Relaxed surfaces of Sr10As2Se7 (P-1)

Miller indices refer to the conventional cell with roughly a = 7.7 Å, b = 37.2 Å, c = 8.8 Å, alpha = 90.0°, beta = 106.7°, gamma = 92.0°. A slab's termination, or an adsorbate's site, needn't be the most stable one. Unless it was free, the lattice is the bulk crystal's, which may come from another functional.

A (010) slab (8 As, 28 Se and 40 Sr atoms), relaxed in r2SCAN with the first 56 atoms held:
76
Lattice="7.7046 0 0 -2.5382 8.4759 0 0 0 50.7565" pbc="T T F"
Se 2.583 3.074 12.302
Se 1.312 7.328 12.309
Sr 1.291 0.385 13.248
Sr 0.024 4.625 13.258
Se 6.432 1.926 14.188
Se 5.157 6.164 14.171
Sr 3.869 3.472 15.128
Sr 2.604 7.704 15.136
Se 2.576 0.772 16.081
Se 1.306 5.009 16.085
Sr 0.016 2.311 17.033
Sr -1.261 6.551 17.017
Se 5.153 3.853 17.965
Se 3.884 8.09 17.969
Sr 3.855 1.159 18.914
Sr 2.59 5.39 18.922
Se 1.302 2.698 19.878
Se 0.027 6.936 19.861
Sr 0.002 0.001 20.801
Sr -1.269 4.237 20.791
Se 5.147 1.534 21.74
Se 3.876 5.788 21.748
Sr 1.316 7.325 22.684
Sr 2.619 3.091 22.756
Se 0.006 4.629 23.62
Se 1.247 0.364 23.652
Sr 6.362 1.953 24.57
Sr 5.127 6.108 24.594
Se 2.621 7.715 25.562
As 3.911 3.477 25.654
Sr 2.534 0.801 26.349
Sr 1.284 4.959 26.344
As 0.42 2.435 28.249
Sr 5.449 3.943 28.222
As -0.851 6.673 28.167
Sr 4.178 8.183 28.198
Sr 2.552 0.721 30.07
Sr 1.263 5.039 30.067
As 2.64 7.715 30.769
Se 3.889 3.477 30.858
Sr 6.389 1.87 31.835
Sr 5.092 6.19 31.846
Se 1.274 0.391 32.794
Se -0.023 4.602 32.764
Sr 2.588 3.084 33.731
Sr 1.348 7.332 33.666
Se 5.137 1.549 34.69
Se 3.876 5.771 34.68
Sr 0 0 35.612
Sr -1.269 4.238 35.612
Se 1.29 2.705 36.544
Se 0.03 6.927 36.533
Sr 2.578 5.392 37.492
Sr 3.819 1.144 37.557
Se 3.892 8.085 38.429
Se 5.189 3.874 38.46
Sr 4.931 3.798 7.737
Sr 3.666 8.016 7.732
As 2.569 5.391 8.412
Se 3.836 1.148 8.524
Sr 1.375 2.769 9.493
Sr 0.135 6.919 9.518
Se 0.035 0.024 10.312
Se -1.256 4.227 10.34
Sr 3.857 5.777 11.305
Sr 5.154 1.541 11.382
Sr 0.024 2.286 39.453
Sr -1.263 6.58 39.453
Se 1.339 5.026 40.395
As 2.587 0.769 40.522
Sr 3.949 3.468 41.197
Sr 2.684 7.755 41.202
As 6.385 1.929 42.432
As 5.046 6.104 42.458
Sr -0.194 4.577 42.937
Sr 1.04 0.286 43.035

A (010) slab (8 As, 28 Se and 40 Sr atoms), relaxed in r2SCAN:
76
Lattice="7.7046 0 0 -2.5382 8.4759 0 0 0 52.5573" pbc="T T F"
Sr -0.414 2.22 7.956
Se 4.973 3.74 8.644
Se 3.76 8.116 8.644
Sr 2.694 5.48 9.662
Sr 3.879 1.111 9.76
Se 1.271 2.719 10.375
Se 0.097 6.927 10.585
Sr -1.28 4.292 11.393
Sr -2.501 8.429 11.407
Se 3.895 5.785 12.442
Se 5.183 1.552 12.457
Sr 2.635 3.095 13.44
Sr 1.33 7.325 13.373
Se 1.257 0.378 14.3
Se 0.021 4.619 14.274
Sr 6.387 1.958 15.249
Sr 5.155 6.115 15.275
Se 2.64 7.716 16.246
As 3.92 3.481 16.317
Sr 2.545 0.804 17.01
Sr 1.295 4.961 17.007
As -0.846 6.674 18.825
As 0.426 2.438 18.919
Sr 5.454 3.944 18.889
Sr 4.188 8.186 18.874
Sr 2.554 0.721 20.737
Sr 1.265 5.04 20.733
As 2.642 7.716 21.438
Se 3.892 3.478 21.524
Sr 6.389 1.87 22.503
Sr 5.091 6.189 22.517
Se -0.022 4.602 23.429
Se 1.275 0.391 23.46
Sr 1.348 7.332 24.333
Sr 2.588 3.084 24.397
Se 3.876 5.771 25.348
Se 5.137 1.549 25.357
Sr 0 0 26.279
Sr -1.269 4.238 26.279
Se 1.291 2.705 27.21
Se 0.029 6.927 27.2
Sr 3.819 1.144 28.224
Sr 2.578 5.392 28.16
Se 5.188 3.874 29.128
Se 3.891 8.085 29.098
Sr 0.076 2.287 30.04
Sr -1.223 6.606 30.054
Se 1.275 4.998 31.033
As 2.525 0.76 31.119
Sr 3.901 3.436 31.825
Sr 2.612 7.755 31.821
As 4.74 6.038 33.638
Sr 0.979 0.29 33.683
As 6.012 1.802 33.732
Sr -0.288 4.532 33.668
Sr 2.621 7.672 35.547
Sr 3.871 3.515 35.551
As 1.247 4.994 36.24
Se 2.526 0.76 36.311
Sr 0.011 2.36 37.282
Sr -1.221 6.518 37.308
Se 5.145 3.857 38.283
Se 3.909 8.098 38.257
Sr 2.532 5.381 39.117
Sr 3.836 1.151 39.184
Se 1.271 2.691 40.115
Se -0.017 6.924 40.1
Sr 7.667 0.047 41.15
Sr 6.446 4.183 41.164
Se 5.069 1.548 41.972
Se 3.895 5.757 42.183
Sr 1.287 7.365 42.798
Sr 2.472 2.996 42.896
Se 1.406 0.36 43.913
Se 0.193 4.736 43.913
Sr 5.58 6.256 44.601

A (12-1) slab (16 As, 56 Se and 80 Sr atoms), relaxed in r2SCAN with the first 101 atoms held:
152
Lattice="9.9263 0 0 0.9035 39.7439 0 0 0 30.7604" pbc="T T F"
As 3.202 33.179 11.925
Sr 7.959 13.056 12.004
Se 5.896 18.118 12.001
Sr 3.899 23.174 11.988
Se 1.863 28.248 11.968
Sr 5.863 35.104 11.975
As 8.865 35.838 12.02
Sr 10.065 33.055 12.111
Sr 1.815 36.954 12.083
Se 4.821 37.934 12.114
Se 9.912 0.199 12.249
Sr 7.865 38.867 12.199
Sr 2.958 1.164 12.304
Se 5.93 2.129 12.358
Sr 8.881 3.204 12.408
Se 1.999 4.137 12.493
Sr 5.005 5.118 12.524
Sr 6.681 9.017 12.496
As 7.881 6.234 12.587
Sr 0.956 6.968 12.633
Se 4.957 13.823 12.639
Sr 2.92 18.897 12.619
Se 0.924 23.954 12.606
Sr 8.787 29.015 12.603
As 3.618 8.892 12.682
Sr 1.914 14.574 13.188
Se 9.87 19.68 13.23
Sr 7.871 24.718 13.214
As 5.908 29.889 13.289
Sr 2.906 30.463 13.737
Sr 6.895 20.46 13.848
Se 4.893 25.497 13.837
Sr 1.014 10.47 13.894
Se 8.883 15.4 13.853
Se 7.891 11.099 14.445
Sr 1.927 26.276 14.446
Sr 5.914 16.18 14.465
Se 3.917 21.231 14.455
Se 8.869 27.051 15.043
As 10.168 31.939 14.971
Se 2.935 16.94 15.066
Sr 0.938 22.016 15.074
Sr 2.847 33.923 15.106
Se 5.896 34.763 15.112
Sr 8.839 35.824 15.102
Sr 4.948 11.89 15.156
Sr 7.106 31.912 15.198
Se 1.901 36.796 15.211
Sr 4.884 37.771 15.28
Se 7.848 38.764 15.337
Sr 0 0 15.38
Se 2.981 0.98 15.424
Sr 5.946 1.973 15.48
Se 8.929 2.948 15.55
Se 4.934 4.981 15.649
Sr 3.723 7.832 15.562
Sr 5.882 27.854 15.605
Sr 1.991 3.92 15.659
Sr 7.982 5.821 15.654
Se 1.96 12.693 15.718
Sr 9.892 17.728 15.687
Se 7.895 22.804 15.694
As 0.661 7.805 15.789
Sr 8.903 13.467 16.315
Se 6.913 18.513 16.305
Sr 4.915 23.564 16.295
Se 2.939 28.645 16.316
Se 5.937 14.246 16.923
Sr 3.935 19.284 16.912
Se 1.947 24.344 16.907
Sr 9.816 29.274 16.866
Sr 7.924 9.281 17.023
As 4.922 9.855 17.472
Sr 2.959 15.026 17.546
Se 0.96 20.064 17.53
Sr 8.916 25.17 17.573
Sr 7.909 20.847 18.141
Se 5.873 25.921 18.122
As 7.212 30.852 18.079
Sr 9.873 32.776 18.128
Sr 2.042 10.729 18.157
Se 9.906 15.79 18.154
As 2.949 33.51 18.173
Sr 5.825 34.626 18.236
Sr 4.149 30.727 18.264
Se 8.831 35.607 18.268
Sr 1.949 36.54 18.352
Se 4.899 37.615 18.403
Sr 7.872 38.58 18.457
Se 0.918 39.545 18.511
Sr 2.965 0.877 18.561
Se 6.009 1.81 18.646
Sr 0.764 6.689 18.65
Sr 9.015 2.79 18.677
As 1.964 3.906 18.741
Sr 4.966 4.64 18.786
As 7.628 6.565 18.835
Se 8.967 11.496 18.792
Sr 6.93 16.569 18.773
Se 4.934 21.626 18.76
Sr 2.871 26.688 18.757
Se 4.602 17.955 7.781
Sr 6.409 12.559 7.944
Se 3.688 13.321 8.359
Sr 1.915 18.775 8.526
As 5.866 34.814 8.923
Se 1.796 37.036 8.911
Se 8.921 19.426 9.025
Sr 4.866 37.922 9.043
Se 7.804 39.094 9.024
Se 2.943 1.271 9.144
Sr 3.015 34.29 9.1
Sr 8.624 36.147 9.051
Sr 9.894 0.265 9.197
Se 8.911 3.265 9.235
Sr 0.964 14.226 9.171
Sr 5.914 2.216 9.309
Se 4.931 5.237 9.35
Sr 1.954 4.169 9.407
Se 0.98 7.249 9.4
Se 7.874 14.716 9.384
Sr 5.922 19.997 9.488
Sr 7.92 6.112 9.559
Sr 9.617 9.946 9.574
As 6.58 9.997 9.573
Sr 3.978 8.026 9.671
Sr 4.891 15.896 9.87
Se 2.924 20.974 10.248
Se 8.689 31.018 10.412
Sr 5.913 31.885 10.503
Se 1.878 16.569 10.772
Sr 3.869 11.622 10.901
Sr 9.837 21.622 10.858
As 0.862 12.082 11.305
Sr 8.815 17.376 11.26
Se 6.848 22.537 11.372
Sr 4.633 27.685 11.727
Sr 6.166 11.993 19.074
Se 3.981 17.228 19.404
Sr 2.009 22.372 19.478
As 9.979 27.586 19.498
Sr 7.205 28.299 19.672
Sr 0.994 18.123 19.9
Se 8.936 23.263 20.082
Se 7.899 18.788 20.523
Sr 5.845 23.723 20.738
Se 3.1 24.891 21.156
Sr 4.904 19.744 21.294
Sr 10.271 25.5 21.573
Se 1.91 20.321 21.738
Sr 8.926 20.98 22.24
Se 6.245 21.861 22.966

A (001) slab (16 As, 56 Se and 80 Sr atoms), relaxed in r2SCAN with the first 83 atoms held:
152
Lattice="7.7046 0 0 1.2929 37.1757 0 0 0 33.0053" pbc="T T F"
Se 6.432 21.442 11.938
Sr 6.389 3.796 12.065
Sr 6.362 11.062 12.072
As 7.311 29.75 12.114
Sr 7.72 18.602 12.352
As 0.42 7.387 12.593
Sr 1.367 33.434 12.56
Sr 1.333 26.183 12.716
Se 1.302 15.76 12.769
Se 2.583 36.272 12.949
Se 2.583 23.34 13.066
Sr 2.619 12.887 13.192
Sr 2.588 1.913 13.299
Sr 3.869 20.519 13.493
As 3.911 9.993 13.607
Se 3.889 4.789 13.662
Sr 5.196 31.667 13.729
Sr 5.175 27.945 13.847
Se 5.153 17.686 13.904
Sr 5.449 7.43 14.1
Se 6.482 34.368 14.138
Se 6.453 25.225 14.206
Sr 6.435 14.863 14.317
Sr 6.435 0.044 14.472
Sr 7.729 22.4 14.627
Se 7.711 12.039 14.739
Se 7.682 2.896 14.806
Sr 8.715 29.834 14.844
Se 1.306 19.578 15.04
Sr 1.284 9.319 15.097
Sr 1.263 5.597 15.215
As 2.548 27.271 15.337
Se 2.57 32.474 15.283
Sr 2.59 16.745 15.451
Sr 3.871 35.351 15.645
Sr 3.84 24.377 15.753
Se 3.876 13.923 15.878
Se 3.876 0.992 15.995
Sr 5.127 11.08 16.228
Se 5.157 21.503 16.175
Sr 5.092 3.83 16.385
As 6.039 29.877 16.351
Sr 6.443 18.662 16.592
As 6.853 7.514 16.83
Sr 7.801 26.202 16.872
Sr 7.775 33.468 16.88
Se 7.732 15.822 17.006
Se 1.322 36.326 17.171
Se 1.312 23.377 17.32
Sr 1.316 13.003 17.425
Sr 1.348 2.022 17.545
Sr 2.604 20.555 17.725
Se 2.621 10.13 17.844
As 2.64 4.922 17.899
Sr 3.926 27.994 18.006
Sr 3.908 31.715 18.046
Se 3.884 17.726 18.141
Sr 4.178 7.498 18.34
Se 5.185 34.442 18.348
Se 5.212 25.301 18.471
Sr 5.168 14.898 18.557
Sr 5.166 0.088 18.71
Se 6.413 12.051 18.949
Sr 6.457 22.454 18.863
Se 6.441 2.91 19.072
Sr 7.447 29.854 19.08
Se 7.742 19.626 19.279
Sr 7.718 5.637 19.373
Sr 7.7 9.358 19.414
As 1.281 32.429 19.521
Se 1.3 27.222 19.575
Sr 1.317 16.797 19.695
Sr 2.573 35.33 19.874
Sr 2.605 24.349 19.995
Se 2.609 13.974 20.1
Se 2.599 1.026 20.249
Se 3.894 21.53 20.413
Sr 3.85 3.884 20.54
Sr 3.824 11.15 20.548
As 4.772 29.838 20.59
Sr 5.182 18.69 20.828
Sr 6.534 33.522 21.035
As 5.586 7.475 21.069
Se 7.781 21.029 7.722
As 8.478 29.761 8.109
Sr 1.167 18.411 8.284
Sr 2.442 25.988 8.535
Sr 2.531 33.469 8.516
Se 2.486 15.568 8.554
Se 3.764 36.293 8.685
Se 3.823 23.429 8.857
Sr 3.652 12.858 9.127
Sr 3.698 2.008 9.205
Sr 5.266 20.633 9.172
Se 4.955 10.051 9.45
As 4.916 4.857 9.556
Sr 6.583 27.925 9.66
Sr 6.582 31.625 9.673
Sr 6.305 7.412 9.791
Se 6.422 17.588 9.751
Se 7.77 34.361 9.913
Sr 1.285 22.3 10.13
Se 7.767 25.275 10.094
Sr 7.754 14.868 10.167
Sr 1.358 37.121 10.298
Se 1.192 11.973 10.572
Sr 2.353 29.781 10.595
Se 1.205 2.73 10.695
Se 2.642 19.509 10.785
Se 3.878 27.169 11.016
As 3.874 32.383 10.997
Sr 2.455 5.378 11.098
Sr 2.525 9.366 11.077
Sr 3.868 16.706 11.087
Sr 5.127 35.286 11.261
Sr 5.141 24.213 11.418
Se 5.147 13.852 11.61
Se 5.142 0.937 11.733
Se 6.438 15.861 21.327
Sr 6.511 26.343 21.252
Se 7.754 36.356 21.493
Se 7.827 23.45 21.725
Sr 7.714 12.985 21.779
Sr 0.08 1.983 21.887
Sr 1.289 20.474 21.873
Sr 2.795 27.884 22.057
Sr 2.624 31.884 22.08
Se 1.342 4.847 22.221
As 1.251 10.115 22.206
Se 2.64 17.78 22.354
Sr 2.819 7.51 22.552
Se 3.999 34.488 22.561
Sr 3.795 14.898 22.713
Se 3.973 25.125 22.749
Sr 3.828 0.2 22.867
Sr 5.318 22.336 22.934
Se 5.157 2.927 23.215
Se 5.077 12.096 23.245
Sr 6.532 30.114 23.347
Sr 6.342 5.629 23.475
Sr 6.194 9.281 23.54
Se 6.584 19.682 23.508
As 8.006 27.626 23.661
Se 7.939 32.689 23.732
Sr 7.906 16.881 23.772
Sr 1.571 35.483 23.978
Sr 1.321 24.956 24.116
Se 1.376 14.134 24.373
Se 1.474 1.114 24.51
Sr 2.535 11.354 24.587
Sr 2.893 4.07 24.772
As 4.292 7.09 25.078

A (01-1) slab (16 As, 56 Se and 80 Sr atoms), relaxed in r2SCAN with the first 85 atoms held:
152
Lattice="7.7046 0 0 3.8311 38.0437 0 0 0 33.1607" pbc="T T F"
Sr 1.316 11.074 11.954
Se 6.43 36.813 12.039
Sr 7.718 3.459 12.213
Se 7.732 13.915 12.174
Sr 6.443 16.777 12.403
Sr 5.196 30.092 12.509
Se 5.157 19.639 12.63
Se 10.288 34.756 12.775
Sr 3.84 22.535 12.858
Sr 3.85 1.49 12.96
Sr 7.7 7.078 13.082
As 10.253 25.449 13.097
Se 6.413 9.806 13.228
Sr 8.715 28.057 13.188
Sr 5.168 12.669 13.48
Se 6.482 32.635 13.51
Se 3.884 15.519 13.705
Sr 3.881 37.423 13.744
Sr 2.604 18.369 13.929
Se 9.016 21.212 14.163
Se 10.275 30.533 14.204
As 5.586 4.874 14.275
Sr 7.801 24.065 14.356
Sr 7.728 35.34 14.471
Sr 3.824 8.572 14.586
Se 1.351 2.103 14.738
As 6.039 27.763 14.667
Se 2.609 11.425 14.779
Sr 9.021 14.267 15.013
Se 7.742 17.118 15.237
Sr 3.871 33.257 15.198
Se 5.143 0.002 15.432
Sr 6.457 19.968 15.462
Se 5.212 22.83 15.714
Sr 2.911 4.58 15.754
As 1.373 7.188 15.844
Sr 3.926 25.559 15.86
Sr 7.775 31.147 15.982
Sr 7.785 10.102 16.084
Se 5.169 35.925 16.167
Se 6.469 12.997 16.312
Sr 6.43 2.544 16.432
Sr 5.182 15.86 16.539
Sr 3.908 29.178 16.729
Se 3.894 18.722 16.767
Se 9.027 33.868 16.903
Sr 2.605 21.563 16.988
Sr 6.45 6.199 17.146
Sr 2.554 0.561 17.179
Se 9.005 24.457 17.219
Sr 7.447 27.133 17.322
Se 5.173 8.931 17.403
Sr 3.897 11.778 17.621
Se 5.185 31.769 17.631
Se 2.615 14.621 17.848
Sr 10.345 36.583 17.907
Sr 9.035 17.475 18.078
Se 7.749 20.321 18.29
As 8.985 29.546 18.325
As 4.315 4.053 18.434
Sr 2.588 7.664 18.641
Sr 6.499 23.17 18.583
Sr 6.459 34.439 18.612
As 4.772 26.781 18.79
As 7.806 1.289 18.898
Se 1.338 10.514 18.934
Sr 7.757 13.36 19.146
Sr 10.278 32.295 19.316
Se 6.473 16.213 19.376
Sr 5.19 19.056 19.603
Se 7.733 37.109 19.593
Se 3.915 21.904 19.821
Sr 1.64 3.702 19.902
Se 7.787 6.377 20.005
Sr 6.534 30.274 20.045
Sr 2.637 24.636 20.078
Sr 6.483 9.272 20.236
Se 3.891 35.01 20.321
Sr 5.18 1.657 20.495
Se 5.193 12.113 20.456
Sr 3.905 14.974 20.685
Sr 10.362 28.29 20.791
Se 2.619 17.837 20.912
Sr 9.006 20.733 21.14
Se 7.75 32.953 21.057
Sr 2.242 12.291 7.962
Se 8.811 14.926 7.997
Sr 10.337 33.286 7.953
Sr 7.5 17.684 8.403
Se 6.322 20.478 8.449
Sr 6.472 30.832 8.696
Se 3.809 35.825 8.69
Sr 5 23.233 8.816
Se 3.833 26.08 8.882
Se 7.77 10.665 8.968
Sr 10.171 28.735 9.057
Sr 1.142 7.558 9.155
Se 7.737 33.505 9.317
Sr 6.477 13.628 9.464
Se 5.12 16.404 9.582
Sr 1.194 0.461 9.812
Sr 3.938 19.313 9.903
As 3.81 31.322 9.897
Se 2.574 22.081 10.014
As 6.511 6.518 10.282
Se 3.881 12.276 10.423
Sr 9.151 24.94 10.376
Sr 5.327 9.281 10.481
As 7.502 28.699 10.509
Sr 9.059 36.267 10.454
As 2.504 3.054 10.627
Sr 2.587 15.226 10.824
Se 9.009 18.031 11.007
Sr 5.157 34.201 10.992
Sr 7.729 20.88 11.244
Se 6.414 0.824 11.403
Se 6.482 23.72 11.428
Sr 4.105 5.38 11.572
Se 2.65 8.249 11.643
Sr 5.193 26.438 11.718
Sr 9.056 32.049 11.784
Sr 5.211 37.729 21.275
Sr 5.161 5.36 21.407
As 7.718 23.632 21.382
Se 3.758 8.016 21.484
Sr 6.273 26.335 21.608
Sr 2.538 10.847 21.687
Se 3.968 30.866 21.688
Se 9.067 13.757 21.91
Sr 7.703 16.584 22.126
Sr 8.96 35.599 22.151
As 3.133 2.958 22.35
Se 6.503 19.429 22.356
Se 7.838 28.825 22.417
Sr 5.15 22.364 22.577
Sr 5.124 33.522 22.612
As 3.741 25.378 22.81
Sr 1.094 6.957 22.869
Se 7.755 9.799 23.019
Sr 6.624 12.624 23.113
Sr 9.191 31.327 23.237
Se 6.607 0.304 23.361
Se 5.283 15.371 23.469
Sr 4.101 18.259 23.553
Se 6.384 36.166 23.753
Se 2.78 20.96 23.939
Sr 9.323 23.717 23.926
As 6.812 4.847 23.965
Sr 0.864 2.581 24.051
Se 10.337 33.889 24.406
Sr 4.972 2.659 24.536
Sr 3.914 36.311 25.176
